Relaxed surfaces of Mn6SiPt (P-6m2)

Miller indices refer to the conventional cell with roughly a = 5.4 Å, c = 4.3 Å. A slab's termination, or an adsorbate's site, needn't be the most stable one. Unless it was free, the lattice is the bulk crystal's, which may come from another functional.

A (0001) slab (18 Mn, 3 Pt and 3 Si atoms, net moment 24.1 μB), relaxed in r2SCAN with the first 8 atoms held:
24
Lattice="5.4421 0 0 -2.6197 4.77 0 0 0 25.3085" pbc="T T F"
Mn -0.03 1.64 11.551
Pt 2.72 1.611 11.551
Mn -1.306 3.993 11.551
Mn 1.37 4.007 11.551
Mn 1.444 0.76 13.757
Mn 4.127 0.778 13.757
Mn 2.851 3.138 13.757
Si 0.112 3.154 13.757
Mn 0.013 1.615 7.041
Mn 1.413 3.982 7.041
Mn -1.269 3.971 7.125
Pt 2.735 1.602 7.188
Mn 1.448 0.755 9.331
Mn 4.136 0.773 9.339
Mn 2.857 3.138 9.331
Si 0.125 3.146 9.36
Mn -0.042 1.648 15.953
Pt 2.686 1.631 15.97
Mn -1.304 3.991 15.998
Mn 1.358 4.014 15.953
Mn 4.095 0.797 18.108
Mn 1.366 0.811 18.217
Si 0.063 3.183 18.209
Mn 2.769 3.183 18.217

A (10-10) slab (18 Mn, 3 Pt and 3 Si atoms, net moment 24.1 μB), relaxed in r2SCAN with the first 8 atoms held:
24
Lattice="4.4114 0 0 0 5.4421 0 0 0 27.0924" pbc="T T F"
Mn 2.206 0.233 11.91
Pt 2.206 2.925 11.94
Mn 0 1.518 12.772
Mn 0 4.2 12.79
Mn 2.206 1.655 14.313
Mn 2.206 4.331 14.328
Mn 0 0.174 15.182
Si 0 2.913 15.167
Mn 2.206 2.781 7.03
Pt 2.206 0.062 7.283
Mn 0 1.285 7.963
Mn 0 4.051 7.974
Mn 2.206 1.524 9.544
Mn 2.206 4.261 9.542
Si 0 0.091 10.415
Mn 0 2.793 10.397
Pt 2.206 0.303 16.694
Mn 2.206 3.063 16.696
Mn 0 1.589 17.506
Mn 0 4.336 17.54
Mn 2.206 1.668 19.128
Mn 2.206 4.51 19.097
Si 0 0.273 19.763
Mn 0 3.008 19.928

A (20-21) slab (30 Mn, 5 Pt and 5 Si atoms, net moment 40.1 μB), relaxed in r2SCAN with the first 8 atoms held:
40
Lattice="5.4421 0 0 -2.6197 10.0297 0 0 0 22.9914" pbc="T T F"
Mn 1.305 1.982 11.336
Si 2.732 6.992 11.344
Mn 4.064 1.974 11.352
Mn 0.029 6.985 11.358
Mn 2.59 4.332 11.627
Mn -1.452 9.338 11.643
Pt -0.103 4.318 11.653
Mn 1.314 9.332 11.655
Mn 1.519 4.215 7.041
Mn 2.843 9.133 7.056
Mn 0.022 6.794 7.219
Si 0.193 9.374 7.213
Mn 4.229 4.349 7.258
Mn 4.013 1.555 7.444
Mn 1.296 1.5 7.533
Pt 2.723 6.533 7.526
Mn 0.044 3.078 9.232
Si 2.743 3.106 9.219
Mn -1.281 8.157 9.221
Mn 1.464 8.14 9.262
Mn 1.271 5.423 9.494
Pt -0.094 0.416 9.566
Mn 2.603 0.469 9.578
Mn 4.007 5.478 9.555
Mn 2.622 0.827 13.41
Si -0.076 0.862 13.422
Mn -1.402 5.834 13.425
Mn 1.304 5.878 13.46
Mn 1.162 3.209 13.737
Mn 3.978 3.172 13.78
Pt -0.119 8.221 13.794
Mn 2.6 8.246 13.755
Si -0.144 4.793 15.519
Mn 1.381 9.858 15.478
Pt 2.486 1.982 15.685
Mn 2.574 4.616 15.705
Mn -1.603 6.962 15.727
Mn -1.37 9.704 15.686
Mn 1.11 7.11 15.871
Mn -0.18 2.192 16.028

A (11-20) slab (24 Mn, 4 Pt and 4 Si atoms, net moment 31.8 μB), relaxed in r2SCAN:
32
Lattice="4.4114 0 0 0 9.3673 0 0 0 25.3562" pbc="T T F"
Mn 0 0.082 7.139
Mn 2.206 1.785 7.239
Si 0 2.535 8.384
Pt 2.206 8.838 8.495
Mn 2.206 4.127 8.573
Mn 0 7.157 8.583
Mn 0 0.14 9.875
Mn 2.206 1.845 9.928
Mn 0 4.78 9.856
Mn 2.206 6.498 9.896
Mn 0 2.515 11.295
Pt 2.206 4.151 11.317
Si 0 7.138 11.309
Mn 2.206 8.778 11.253
Mn 0 0.116 12.667
Mn 2.206 1.825 12.683
Mn 0 4.799 12.689
Mn 2.206 6.509 12.673
Si 0 2.455 14.047
Pt 2.206 8.835 14.039
Mn 2.206 4.095 14.103
Mn 0 7.198 14.061
Mn 2.206 6.529 15.428
Mn 0 0.096 15.5
Mn 2.206 1.814 15.46
Mn 0 4.824 15.481
Mn 0 2.474 16.773
Mn 2.206 8.811 16.783
Pt 2.206 4.155 16.862
Si 0 7.218 16.972
Mn 2.206 6.469 18.117
Mn 0 4.766 18.217
